Relaxed structures: Pm-3m HoTl(110) on Fm-3m HgPo(110)

3 cells of HoTl(110) on 2 of HgPo(110), with [1-11] along [001]; the film is strained by −3.7% and −3.7% in the plane and +4.0% along its normal. The learned potential PET-MAD placed the film on the substrate, for up to three pairs of terminations. DFT then relaxed up to 6 Å on each side of the interface, with the rest of the substrate held and the rest of the film rigid, and the same atoms of each slab alone.

The interface (12 Hg, 15 Ho, 12 Po and 15 Tl atoms), relaxed in r2SCAN+rVV10:
54
Lattice="0 6.2223 0 -8.7996 0 0 0 0 38.4" pbc="T T F"
Po -6.625 0.005 6.504
Po -2.226 0.005 6.504
Hg -6.624 3.121 6.564
Hg -2.224 3.121 6.564
Hg -4.416 0.002 8.591
Hg -0.016 0.002 8.591
Po -4.416 3.113 8.829
Po -0.016 3.113 8.829
Po -6.589 0 10.902
Po -2.189 0 10.902
Hg -6.613 3.112 10.913
Hg -2.213 3.112 10.913
Hg -8.734 0 12.987
Hg -4.422 0.009 13.022
Po -8.793 3.105 13.133
Po -4.416 3.12 13.127
Hg -6.627 3.275 15.144
Hg -2.242 2.99 15.15
Po -2.077 6.14 15.286
Po -6.5 0.123 15.69
Hg -0.2 0.068 17.676
Hg -3.464 5.838 17.869
Po -1.611 3.085 18.219
Po -6.019 3.253 18.258
Ho -6.247 0.113 18.816
Ho -3.739 3.596 20.353
Ho -0.776 1.262 20.511
Tl -0.282 4.489 20.761
Tl -3.784 0.398 20.926
Tl -6.718 2.318 21.089
Tl -2.293 2.419 23.273
Tl -5.239 4.489 23.255
Ho -2.264 5.482 23.41
Tl -8.136 0.271 23.453
Ho -5.212 1.362 23.543
Ho -8.18 3.404 23.523
Tl -3.76 0.298 26.185
Ho -0.827 1.335 26.185
Tl -6.693 2.373 26.185
Ho -3.76 3.41 26.185
Tl -0.827 4.447 26.185
Ho -6.693 5.484 26.185
Ho -5.223 1.344 28.938
Ho -8.156 3.418 28.938
Ho -2.29 5.492 28.938
Tl -8.154 0.308 28.988
Tl -2.288 2.383 28.988
Tl -5.221 4.457 28.988
Tl -3.756 0.308 31.848
Ho -0.823 1.347 31.773
Tl -6.689 2.382 31.848
Ho -3.756 3.421 31.773
Tl -0.823 4.456 31.848
Ho -6.69 5.495 31.773

The strained slab of Pm-3m HoTl(110) alone (15 Ho and 15 Tl atoms), relaxed in r2SCAN+rVV10:
30
Lattice="0 6.2223 0 -8.7996 0 0 0 0 25.6" pbc="T T F"
Tl -3.798 0.347 7.136
Tl -0.872 4.512 7.133
Tl -6.735 2.431 7.154
Ho -0.87 1.399 7.337
Ho -3.802 3.458 7.337
Ho -6.736 5.541 7.335
Ho -5.278 1.371 10.041
Ho -8.213 3.451 10.041
Ho -2.346 5.521 10.037
Tl -8.214 0.338 10.072
Tl -2.346 2.41 10.074
Tl -5.278 4.483 10.071
Tl -3.819 0.318 12.798
Ho -0.886 1.355 12.798
Tl -6.753 2.392 12.798
Ho -3.819 3.429 12.798
Tl -0.886 4.466 12.798
Ho -6.753 5.503 12.798
Tl -8.214 0.328 15.601
Ho -5.283 1.363 15.551
Tl -2.347 2.402 15.601
Ho -8.216 3.437 15.551
Tl -5.281 4.476 15.601
Ho -2.349 5.511 15.551
Ho -0.883 1.366 18.387
Ho -3.816 3.44 18.387
Ho -6.749 5.514 18.387
Tl -3.815 0.327 18.461
Tl -6.749 2.401 18.461
Tl -0.882 4.475 18.461
